Relaxed surfaces of Ba4Ta2O9 (P63/m)

Miller indices refer to the conventional cell with roughly a = 6.1 Å, c = 16.6 Å. A slab's termination, or an adsorbate's site, needn't be the most stable one. Unless it was free, the lattice is the bulk crystal's, which may come from another functional.

A (10-10) slab (16 Ba, 36 O and 8 Ta atoms), relaxed in r2SCAN with the first 24 atoms held:
60
Lattice="6.0954 0 0 0 16.5036 0 0 0 28.1171" pbc="T T F"
O 4.909 10.036 11.978
O 4.909 14.719 11.978
O 1.633 10.036 12.752
O 1.633 14.719 12.752
Ba 0 2.22 13.179
Ba 0 6.032 13.179
Ta 0 10.883 13.179
Ta 0 13.873 13.179
O 3.495 1.784 13.31
O 3.495 6.467 13.31
O 4.629 12.378 13.649
O 1.907 4.126 13.904
O 1.141 12.378 14.213
O 4.514 4.126 14.468
O 5.648 10.036 14.807
O 5.648 14.719 14.807
Ta 3.048 2.631 14.938
Ta 3.048 5.621 14.938
Ba 3.048 10.471 14.938
Ba 3.048 14.284 14.938
O 1.414 1.784 15.365
O 1.414 6.467 15.365
O 4.234 1.784 16.139
O 4.234 6.467 16.139
O 0.507 1.753 8.069
Ba 3.006 2.221 8.131
Ba 3.006 6.031 8.131
O 0.507 6.499 8.069
O 4.878 4.126 8.731
O 1.524 4.126 9.14
Ta 0.015 2.622 9.631
Ta 0.015 5.63 9.631
O 4.486 1.727 10.106
O 4.486 6.525 10.106
O 1.301 1.843 10.811
O 1.301 6.408 10.811
O 5.826 4.126 11.196
Ba 3.098 0.008 11.527
Ba 3.048 4.126 11.473
Ba 3.098 8.244 11.527
Ba 2.99 12.378 11.69
O 0.396 12.378 11.82
O 2.651 4.126 16.297
Ba 0.058 4.126 16.427
Ba 6.045 8.26 16.59
Ba 0 12.378 16.644
Ba 6.045 16.496 16.59
O 3.317 12.378 16.921
O 1.747 10.095 17.306
O 1.747 14.66 17.306
O 4.657 9.978 18.011
O 4.657 14.777 18.011
Ta 3.032 10.873 18.486
Ta 3.032 13.882 18.486
O 1.524 12.378 18.977
O 4.265 12.378 19.386
O 2.541 10.005 20.048
Ba 0.042 10.473 19.986
Ba 0.042 14.282 19.986
O 2.541 14.751 20.048

A (10-10) slab (24 Ba, 54 O and 12 Ta atoms), relaxed in r2SCAN with the first 46 atoms held:
90
Lattice="6.0954 0 0 0 16.5036 0 0 0 33.3958" pbc="T T F"
Ba 0 2.22 13.179
Ba 0 6.032 13.179
Ta 0 10.883 13.179
Ta 0 13.873 13.179
O 3.495 1.784 13.31
O 3.495 6.467 13.31
O 4.629 12.378 13.649
O 1.907 4.126 13.904
O 1.141 12.378 14.213
O 4.514 4.126 14.468
O 5.648 10.036 14.807
O 5.648 14.719 14.807
Ta 3.048 2.631 14.938
Ta 3.048 5.621 14.938
Ba 3.048 10.471 14.938
Ba 3.048 14.284 14.938
O 1.414 1.784 15.365
O 1.414 6.467 15.365
O 4.234 1.784 16.139
O 4.234 6.467 16.139
O 2.722 4.126 16.443
Ba 0 0 16.698
Ba 0 4.126 16.698
Ba 0 8.252 16.698
Ba 0 12.378 16.698
O 3.373 12.378 16.952
O 1.861 10.036 17.256
O 1.861 14.719 17.256
O 4.681 10.036 18.031
O 4.681 14.719 18.031
Ba 3.048 2.22 18.458
Ba 3.048 6.032 18.458
Ta 3.048 10.883 18.458
Ta 3.048 13.873 18.458
O 0.447 1.784 18.589
O 0.447 6.467 18.589
O 1.581 12.378 18.928
O 4.955 4.126 19.182
O 4.188 12.378 19.492
O 1.466 4.126 19.747
O 2.601 10.036 20.085
O 2.601 14.719 20.085
Ta 0 2.631 20.217
Ta 0 5.621 20.217
Ba 0 10.471 20.217
Ba 0 14.284 20.217
O 0.5 1.749 8.07
Ba 3 2.216 8.135
Ba 3 6.035 8.135
O 0.5 6.503 8.07
O 4.872 4.126 8.731
O 1.521 4.126 9.134
Ta 0.011 2.622 9.63
Ta 0.011 5.63 9.63
O 4.485 1.727 10.11
O 4.485 6.525 10.11
O 1.299 1.85 10.809
O 1.299 6.402 10.809
O 5.823 4.126 11.197
Ba 3.054 4.126 11.466
Ba 3.077 8.256 11.525
Ba 3.077 16.5 11.525
Ba 3.049 12.378 11.706
O 0.398 12.378 11.811
O 4.729 10.112 12.112
O 4.729 14.643 12.112
O 1.633 9.979 12.769
O 1.633 14.777 12.769
O 4.462 1.727 20.627
O 4.462 6.525 20.627
O 1.367 1.86 21.283
O 1.367 6.391 21.283
O 5.697 4.126 21.585
Ba 3.047 4.126 21.69
Ba 3.019 0.004 21.871
Ba 3.019 8.248 21.871
Ba 3.042 12.378 21.93
O 0.272 12.378 22.199
O 4.797 10.102 22.587
O 4.797 14.654 22.587
O 1.611 9.979 23.286
O 1.611 14.777 23.286
Ta 6.085 10.874 23.766
Ta 6.085 13.881 23.766
O 4.574 12.378 24.262
O 1.224 12.378 24.665
O 5.595 10 25.326
Ba 3.095 10.468 25.261
Ba 3.095 14.287 25.261
O 5.595 14.755 25.326
